Relaxed surfaces of Sc3VO6 (R-3)

Miller indices refer to the conventional cell with roughly a = 8.9 Å, c = 10.4 Å. A slab's termination, or an adsorbate's site, needn't be the most stable one. Unless it was free, the lattice is the bulk crystal's, which may come from another functional.

A (21-34) slab (72 O, 36 Sc and 12 V atoms, net moment 24 μB), relaxed in r2SCAN:
120
Lattice="6.1248 0 0 0.4362 19.5693 0 0 0 25.4212" pbc="T T F"
O 4.242 15.479 7.526
O 1.054 5.368 7.713
O 5.616 17.741 7.656
Sc 4.412 8.65 7.771
O 5.933 10.125 7.811
O 5.779 2.084 7.944
O 2.526 8.058 7.863
V 2.821 5.992 8.031
O 2.651 12.321 7.973
V 6.047 15.928 7.952
Sc 3.608 17.5 8.015
O 3.677 19.525 8.005
O 3.26 4.134 8.113
O 4.719 6.775 8.15
Sc 0.716 11.9 8.187
Sc 2.685 14.398 8.221
Sc 5.322 0.176 8.341
Sc 1.195 3.396 8.336
O 0.558 13.984 8.294
O 1.859 16.351 8.347
Sc 4.294 2.94 9.296
Sc 6.205 6.151 9.337
O 3.928 9.658 9.477
O 1.153 19.149 9.611
O 2.23 2.234 9.709
O 6.025 4.105 9.732
O 5.392 12.02 9.661
V 2.61 0.268 9.816
V 5.813 10.073 9.807
Sc 3.376 11.712 9.782
O 2.171 6.363 9.883
Sc 2.258 8.474 9.855
O 5.846 15.991 9.921
O 3.471 13.915 9.976
O 3.475 17.799 10.018
O 4.535 0.908 10.119
O 0.221 8.228 10.097
O 1.554 10.729 10.06
Sc 5.62 13.992 10.275
Sc 1.427 17.169 10.31
O 3.826 3.801 11.222
O 5.151 6.117 11.291
Sc 4.499 16.732 11.428
Sc 6.013 0.397 11.451
Sc 3.104 5.783 11.584
O 0.949 13.4 11.56
V 5.686 4.234 11.692
O 3.195 8.031 11.686
O 2.444 16.002 11.727
O 2.029 0.487 11.768
Sc 2.174 2.65 11.81
O 5.616 10.169 11.783
O 6.246 17.886 11.756
O 3.246 12.051 11.898
V 2.867 14.062 11.879
Sc 5.329 8.062 11.989
O 0.098 2.364 12.116
Sc 1.184 11.395 12.149
O 4.814 14.751 12.113
O 1.451 4.647 12.174
O 4.019 17.615 13.247
O 4.936 0.328 13.305
O 0.657 7.511 13.308
Sc 4.287 10.867 13.272
Sc 6.266 14.199 13.432
V 2.603 8.2 13.542
O 2.224 10.21 13.523
Sc 2.86 0.042 13.611
O 5.98 12.093 13.638
O 3.005 2.205 13.653
O 5.349 4.376 13.665
O 3.027 6.259 13.694
O 2.275 14.231 13.735
V 5.91 18.027 13.729
Sc 2.367 16.479 13.837
O 4.521 8.862 13.862
Sc 5.146 2.295 13.97
Sc 0.971 5.529 13.993
O 6.444 16.144 14.13
O 1.645 18.46 14.199
Sc 4.044 5.093 15.111
Sc 5.975 8.27 15.146
O 0.5 1.784 15.302
O 5.25 14.034 15.324
O 1.995 4.462 15.403
O 2 8.346 15.445
O 3.917 11.532 15.361
O 5.749 6.271 15.5
O 3.299 15.898 15.538
V 2.424 2.424 15.605
Sc 2.095 10.55 15.639
V 5.783 12.189 15.614
Sc 3.213 13.787 15.566
O 2.804 0.459 15.712
O 5.571 18.156 15.689
O 4.318 3.112 15.81
O 6.204 10.241 15.76
O 1.542 12.603 15.945
Sc 5.39 16.11 16.084
Sc 1.176 19.322 16.126
Sc 5.837 2.516 17.08
O 3.611 5.91 17.074
O 4.912 8.277 17.127
Sc 4.276 18.866 17.086
Sc 2.786 7.863 17.2
Sc 4.755 10.361 17.234
O 0.751 15.486 17.271
O 2.211 18.128 17.309
O 1.793 2.737 17.417
Sc 1.862 4.761 17.406
O 2.82 9.94 17.448
V 2.65 16.27 17.39
O 5.38 0.608 17.477
V 5.548 6.333 17.469
O 5.662 12.137 17.61
Sc 1.059 13.611 17.65
O 2.945 14.203 17.558
O 4.416 16.894 17.708
O 5.979 4.521 17.765
O 1.229 6.783 17.896

A (21-31) slab (48 O, 24 Sc and 8 V atoms, net moment 16 μB), relaxed in r2SCAN with the first 32 atoms held:
80
Lattice="6.1248 0 0 -0.6543 13.4832 0 0 0 25.8623" pbc="T T F"
Sc 3.101 4.859 10.98
Sc 0.998 7.323 10.983
V 2.844 1.133 11.141
Sc 4.037 8.426 11.298
Sc 1.934 10.89 11.302
Sc 4.932 13.054 11.449
O -0.127 11.195 11.579
O 2.796 12.732 11.581
O 0.946 0.94 11.824
O 1.994 8.829 11.961
O 1.451 5.573 12.055
O 5.37 7.085 12.2
V 5.689 5.147 12.529
O -0.118 3.209 12.859
O 3.802 4.722 13.004
O 3.259 1.465 13.097
O 4.307 9.354 13.234
O 1.802 11.045 13.478
O 4.726 12.582 13.479
Sc -0.334 10.723 13.609
Sc 1.216 1.868 13.76
Sc 2.664 12.888 13.756
V 2.408 9.161 13.918
Sc 4.255 2.971 14.075
Sc 2.152 5.435 14.079
Sc 5.15 7.599 14.226
O 0.091 5.74 14.356
O 3.014 7.277 14.358
O 0.509 8.968 14.601
O 2.212 3.375 14.738
O 1.669 0.118 14.831
O 5.588 1.63 14.976
O 3.835 2.036 7.561
O 2.683 12.227 7.575
O 4.598 6.787 7.785
O 2.012 8.469 7.842
O 4.971 9.906 7.892
Sc -0.084 8.158 8.147
Sc 2.981 10.26 8.215
V 2.787 6.733 8.41
Sc 0.877 12.616 8.358
Sc 4.231 0.427 8.501
Sc 2.414 2.92 8.588
O 0.414 3.306 8.7
Sc 5.419 4.994 8.72
O 3.253 4.77 8.803
O 0.818 6.38 9.035
O 2.287 0.707 9.239
O 1.231 10.935 9.31
O 5.149 12.618 9.263
V 5.446 10.594 9.705
O -0.337 8.635 10.096
O 3.573 10.168 10.209
O 4.726 1.335 10.437
O 3.051 6.923 10.368
O 2.264 3.013 10.688
O 5.172 4.551 10.675
Sc 0.105 2.693 10.759
V 5.252 13.173 15.359
O 5.57 11.218 15.662
O 2.83 9.515 15.833
O 3.393 12.745 15.764
O 4.467 3.894 16.06
O 2.04 5.542 16.267
O 4.847 7.182 16.307
Sc 2.819 7.413 16.378
Sc -0.11 5.191 16.521
Sc 0.829 10.043 16.613
V 2.546 3.538 16.667
Sc 3.813 10.905 16.814
Sc 1.691 13.463 16.809
Sc 5.372 2.079 16.922
O 0.319 0.328 17.129
O 3.279 1.787 17.198
O 0.73 3.412 17.227
O 1.323 8.197 17.536
O 1.927 11.499 17.478
O 5.114 9.537 17.737
V 5.744 7.749 17.907
O 5.72 6.083 18.382

A (11-23) slab (48 O, 24 Sc and 8 V atoms, net moment 16 μB), relaxed in r2SCAN with the first 31 atoms held:
80
Lattice="6.1248 0 0 0.2181 13.8875 0 0 0 25.4866" pbc="T T F"
O 5.588 3.269 10.906
O 5.38 13.102 11.038
O 3.232 1.116 11.146
Sc 1.216 4.491 11.117
O 4.02 10.805 11.257
Sc 3.319 12.832 11.35
Sc 5.368 1.255 11.465
V 5.907 11.289 11.672
Sc 6.227 7.436 11.879
Sc 2.37 9.746 11.994
O 1.669 11.773 12.087
Sc 4.255 4.2 12.226
O 2.238 7.575 12.197
O 0.309 9.476 12.305
O 6.007 5.422 12.438
O 2.212 3.547 12.645
O 0.727 0.91 12.842
V 2.626 1.598 13.02
O 4.525 2.286 13.198
O 3.259 13.537 13.395
O 5.588 11.662 13.602
O 5.162 7.607 13.734
O 3.232 9.509 13.842
Sc 1.216 12.883 13.813
O 3.802 5.31 13.953
Sc 3.101 7.337 14.046
Sc 5.368 9.647 14.161
V 5.689 5.794 14.368
Sc 6.009 1.941 14.575
Sc 2.152 4.251 14.69
O 1.451 6.278 14.783
O 1.315 11.952 7.581
O 4.608 13.154 7.916
O 3.394 10.49 8.043
V 3.104 12.262 8.024
O 5.927 8.646 8.233
O 5.343 4.755 8.415
O 3.411 6.581 8.531
Sc 1.306 9.952 8.466
O 3.947 2.519 8.604
Sc 3.328 4.549 8.766
Sc 5.479 6.781 8.84
V 5.761 2.971 8.953
Sc 6.31 12.962 9.005
O 1.592 3.451 9.291
Sc 2.402 1.489 9.412
O 0.275 1.138 9.476
Sc 4.476 9.634 9.514
O 2.407 13.197 9.514
O 6.167 10.928 9.688
O 2.379 9.063 9.973
O 0.915 6.403 10.162
V 2.785 7.095 10.294
O 4.702 7.766 10.527
O 3.236 5.099 10.721
O 1.962 2.04 14.903
Sc 4.294 12.602 14.922
O 6.166 3.952 14.98
O 5.987 13.846 15.142
O 2.236 12.041 15.337
O 0.791 9.339 15.508
V 2.67 10.033 15.705
O 4.556 10.699 15.873
O 3.115 8.081 15.988
O 3.022 3.832 16.492
Sc 2.849 1.709 16.62
O 5.02 2.073 16.614
Sc 4.94 4.103 16.586
O 5.412 6.067 16.611
Sc 1.124 7.356 16.736
O 3.905 13.652 16.771
V 5.637 0.213 17.109
Sc 6.167 10.309 17.175
Sc 2.181 12.548 17.295
O 1.319 0.726 17.49
Sc 4.105 7.375 17.515
O 2.113 10.533 17.506
O 6.289 12.35 17.644
O 5.755 8.508 17.865
O 2.353 6.743 18.078

A (11-20) slab (36 O, 18 Sc and 6 V atoms, net moment 12 μB), relaxed in r2SCAN with the first 22 atoms held:
60
Lattice="6.1248 0 0 -0.4362 8.495 0 0 0 27.9138" pbc="T T F"
O 0.309 5.405 11.649
O 3.477 0.953 11.857
Sc 4.473 2.696 12.289
Sc 1.434 1.551 12.352
O 2.43 3.294 12.783
O 5.162 7.337 12.992
Sc 3.101 7.717 13.154
O 2.238 5.884 13.493
O 5.806 1.724 13.579
Sc 0.102 5.623 13.722
O 4.743 4.207 13.815
O 1.887 0.247 13.937
V 0 0 14.524
V 2.844 4.247 14.524
O 3.802 8.248 15.112
O 0.946 4.288 15.233
Sc 5.586 2.872 15.326
O -0.118 6.771 15.469
O 3.451 2.611 15.556
Sc 2.588 0.778 15.894
O 0.527 1.158 16.056
O 3.259 5.201 16.265
O 3.167 5.076 7.553
Sc 4.185 6.804 8.021
Sc 1.346 5.788 8.084
O 2.26 7.418 8.511
O 5.398 3.009 8.641
Sc 3.395 3.444 8.825
O 2.404 1.695 9.112
O 5.609 5.952 9.113
O 4.605 8.435 9.309
Sc 0.345 1.408 9.39
O 1.666 4.461 9.594
V 3.069 0.077 10.046
V -0.209 4.206 10.097
O 4.038 4.039 10.719
O 1.149 0.056 10.859
Sc 5.387 7.131 10.919
O 0.086 2.499 11.093
O 3.255 6.891 11.134
Sc 2.378 5.057 11.509
Sc 1.183 5.781 16.739
Sc 4.251 6.938 16.673
O 2.218 7.516 17.142
O 5.383 3.108 17.452
Sc 3.338 3.467 17.589
O 2.491 1.602 17.9
O 5.563 5.923 17.955
Sc 0.344 1.351 18.168
O 4.493 8.472 18.203
O 1.629 4.516 18.316
V 2.55 8.416 18.876
V 5.884 4.103 19.135
O 3.988 4.168 19.489
O 0.754 8.367 19.459
Sc 5.395 7.039 19.603
O 0.271 2.664 19.813
Sc 2.372 5.245 20.034
O 3.297 6.974 20.004
O 0.343 5.477 20.413

A (0001) slab (36 O, 18 Sc and 6 V atoms, net moment 12 μB), relaxed in r2SCAN with the first 20 atoms held:
60
Lattice="8.8147 0 0 4.4073 7.6337 0 0 0 24.4423" pbc="T T F"
V 8.815 5.089 10.858
O 7.074 0.186 11.539
O 1.032 1.414 11.539
O 5.116 6.033 11.539
O 7.87 3.865 12.113
O 10.347 4.883 12.113
O 8.227 6.519 12.113
Sc 3.037 0.827 12.179
Sc 6.58 2.216 12.179
Sc 3.605 4.59 12.179
V 0 0 12.562
Sc 9.617 3.044 12.945
Sc 6.642 5.417 12.945
Sc 10.185 6.806 12.945
O 4.995 1.114 13.011
O 2.875 2.751 13.011
O 5.352 3.769 13.011
O 8.106 1.6 13.584
O 12.19 6.219 13.584
O 6.148 7.448 13.584
V 0 0 7.449
O 5.067 0.858 8.22
O 2.617 2.816 8.22
O 5.538 3.96 8.22
O 8.174 1.485 8.492
O 12.256 6.337 8.492
O 6.013 7.446 8.492
Sc 7.31 3.355 8.943
Sc 11.069 4.653 8.943
Sc 8.065 7.259 8.943
V 4.407 2.545 9.015
Sc 6.63 0.302 9.507
Sc 1.354 1.741 9.507
Sc 5.239 5.591 9.507
O 9.35 3.643 9.587
O 7.294 5.348 9.587
O 9.799 6.276 9.587
O 3.333 1.155 10.179
O 6.148 2.309 10.179
O 3.741 4.17 10.179
V 4.407 2.545 14.274
O 9.48 3.548 14.865
O 7.147 5.284 14.865
O 9.817 6.436 14.865
O 3.461 1.352 15.432
O 5.913 2.321 15.432
O 3.848 3.96 15.432
Sc 8.015 1.93 15.711
Sc 11.95 5.976 15.711
Sc 6.479 7.361 15.711
Sc 5.181 0.353 16.125
Sc 2.122 2.97 16.125
Sc 5.918 4.311 16.125
V 8.815 5.089 16.073
O 7.144 0.21 16.397
O 1.017 1.342 16.397
O 5.061 6.082 16.397
O 7.739 3.736 16.853
O 10.524 4.834 16.853
O 8.181 6.697 16.853

A (12-32) slab (60 O, 30 Sc and 10 V atoms, net moment 20 μB), relaxed in r2SCAN:
100
Lattice="8.5062 0 0 -0.3141 10.7291 0 0 0 27.2261" pbc="T T F"
Sc 0.519 5.826 7.737
O 0.078 3.973 7.92
O 4.965 6.714 7.955
O 7.629 9.287 7.99
Sc 6.695 0.206 8.103
O 5.042 1.293 8.151
O 2.123 0.774 8.258
O 2.178 6.21 8.509
V 3.429 10.624 8.637
V 4.002 5.373 8.681
Sc 1.211 2.515 8.754
Sc 6.294 7.879 8.759
O 5.442 4.127 8.904
O 2.402 9.069 9.019
O 5.189 9.604 9.011
O 8.087 1.107 9.113
O 7.741 6.323 9.086
O 2.877 3.541 9.237
Sc 0.624 10.063 9.246
Sc 7.209 4.273 9.708
Sc 4.599 2.488 9.844
Sc 2.294 7.461 10.26
O 4.081 0.474 10.494
O 0.492 3.235 10.553
O 3.661 5.769 10.614
O 0.433 8.529 10.662
O 6.171 7.882 10.812
O 6.396 2.701 10.947
V 8.01 1.578 11.137
Sc 2.216 4.295 11.129
V 7.902 6.935 11.089
Sc 5.038 9.681 11.124
O 1.147 0.438 11.194
O 6.78 5.353 11.443
O 1.103 6.067 11.412
O 3.518 2.766 11.727
O 3.609 8.215 11.683
O 6.751 10.651 11.716
Sc 5.011 6.527 11.934
Sc 2.919 0.749 12.204
Sc -0.005 9.574 12.465
Sc 6.526 3.773 12.841
O 8.053 7.571 13.003
O 4.348 10.417 13.021
O 7.863 2.085 13.128
O 1.922 4.276 13.253
O 4.824 4.953 13.256
O 1.758 9.876 13.424
V 3.625 3.354 13.613
Sc 0.869 6.056 13.558
V 3.468 8.718 13.613
Sc 6.381 0.651 13.668
O 5.177 7.56 13.802
O 2.426 1.754 13.97
O 5.328 2.431 13.973
O 7.894 4.622 14.098
O 2.588 7.019 14.205
O 7.389 9.865 14.223
Sc 0.724 2.934 14.385
Sc 6.941 7.862 14.761
Sc 4.331 5.959 15.022
Sc 2.239 0.18 15.292
O 3.732 3.941 15.499
O 0.185 6.785 15.51
O 3.327 9.221 15.543
O 6.147 0.64 15.814
O 0.47 1.354 15.783
O 6.103 6.269 16.032
Sc 5.034 2.412 16.097
V 7.746 5.129 16.089
Sc 1.898 7.755 16.102
V 7.54 10.502 16.137
O 0.854 4.006 16.279
O 0.765 9.555 16.414
O 3.589 0.939 16.612
O 6.503 8.907 16.564
O 6.758 3.472 16.673
O 3.169 6.233 16.732
Sc 4.642 9.976 16.966
Sc 2.651 4.219 17.382
Sc 0.041 2.434 17.518
O 4.373 3.166 17.989
Sc 6.312 7.374 17.98
O 8.015 0.384 18.14
O 7.669 5.6 18.113
O 1.747 7.832 18.215
O 4.534 8.367 18.207
O 1.808 2.581 18.322
V 3.248 1.334 18.545
Sc 6.039 4.192 18.472
Sc 0.642 9.557 18.467
V 3.507 6.812 18.589
O 5.072 0.498 18.717
O 5.127 5.933 18.968
O 2.208 5.414 19.075
Sc 0.554 6.501 19.123
O 7.813 8.149 19.236
O 7.172 2.734 19.307
O 1.971 10.722 19.271
Sc 6.731 0.881 19.489

A (0001) slab (72 O, 36 Sc and 12 V atoms, net moment 24 μB), relaxed in r2SCAN:
120
Lattice="8.8147 0 0 0 15.2674 0 0 0 25.1238" pbc="T T F"
V 8.805 0.053 7.398
O 3.299 11.356 8.205
O 6.167 12.506 8.222
O 3.732 14.424 8.236
O 7.726 3.772 8.319
O 1.675 4.812 8.288
O 7.19 0.234 8.436
O 8.283 6.696 8.413
O 0.638 13.828 8.425
O 0.955 1.324 8.488
O 5.386 9.003 8.673
O 5.075 6.103 8.771
Sc 5.151 0.392 8.932
O 2.688 7.836 8.867
Sc 1.521 11.952 8.888
Sc 2.129 3.003 8.982
Sc 6.506 10.643 8.96
Sc 5.899 4.334 9.129
V 8.781 5.174 9.118
V 4.379 12.74 9.059
Sc 3.119 5.957 9.45
Sc 6.43 7.443 9.423
Sc 0.809 8.038 9.446
Sc 3.593 9.607 9.376
Sc 7.442 13.556 9.421
Sc 7.978 2.073 9.491
Sc 2.168 14.978 9.463
O 3.411 1.347 9.623
O 5.918 2.268 9.626
O 3.832 3.951 9.645
O 7.817 9.077 9.59
O 8.28 11.703 9.554
O 1.526 10.055 9.658
O 0.66 3.433 10.246
O 5.043 11.211 10.248
O 2.605 13.002 10.204
O 5.499 14.167 10.207
O 7.187 5.255 10.348
O 1.048 6.256 10.389
V 8.79 10.279 10.796
V 4.394 2.526 10.875
O 8.054 1.609 11.511
O 6.189 7.454 11.494
O 3.706 9.2 11.505
O 7.828 13.873 11.503
O 1.707 15.12 11.526
O 3.396 6.229 11.571
O 0.613 8.64 11.828
O 7.258 10.45 12.03
O 4.989 1.108 12.126
O 2.865 2.74 12.101
O 5.39 3.791 12.076
O 0.936 11.398 12.092
Sc 0.779 3.007 12.229
Sc 5.151 10.675 12.197
Sc 2.224 13.065 12.216
Sc 5.809 14.441 12.206
Sc 6.667 5.482 12.298
Sc 1.407 6.727 12.332
V 0 0 12.562
V 4.407 7.634 12.562
Sc 7.408 8.541 12.792
Sc 2.148 9.786 12.826
Sc 3.005 0.826 12.918
Sc 6.59 2.203 12.908
Sc 3.664 4.592 12.927
Sc 8.036 12.261 12.895
O 7.879 3.87 13.032
O 3.424 11.476 13.048
O 5.949 12.528 13.022
O 3.825 14.159 12.998
O 1.556 4.817 13.094
O 8.202 6.627 13.296
O 7.108 0.147 13.598
O 0.986 1.394 13.621
O 5.109 6.067 13.618
O 2.625 7.813 13.63
O 5.419 9.038 13.552
O 0.76 13.658 13.612
V 4.421 12.741 14.249
V 0.025 4.989 14.327
O 7.766 9.012 14.734
O 1.627 10.013 14.776
O 3.316 1.1 14.917
O 6.21 2.265 14.919
O 3.772 4.056 14.875
O 8.155 11.834 14.878
O 7.289 5.212 15.466
O 0.997 6.191 15.534
O 4.983 11.316 15.479
O 2.897 12.999 15.497
O 5.404 13.921 15.501
O 0.534 3.564 15.57
Sc 0.837 13.195 15.633
Sc 6.647 0.289 15.661
Sc 1.372 1.711 15.703
Sc 5.221 5.661 15.748
Sc 8.006 7.23 15.678
Sc 2.384 7.824 15.701
Sc 5.695 9.31 15.674
V 0.034 10.094 16.005
Sc 2.916 10.933 15.995
V 4.435 2.528 16.065
Sc 6.685 12.264 16.142
Sc 7.294 3.315 16.236
Sc 2.309 4.624 16.164
Sc 3.664 14.876 16.191
O 6.127 7.432 16.257
O 3.739 9.164 16.353
O 3.428 6.265 16.451
O 7.86 13.944 16.636
O 8.177 1.44 16.699
O 0.532 8.571 16.711
O 1.625 15.034 16.688
O 7.14 10.455 16.836
O 1.088 11.495 16.804
O 5.083 0.843 16.887
O 2.647 2.761 16.901
O 5.515 3.911 16.919
V 0.01 15.215 17.726
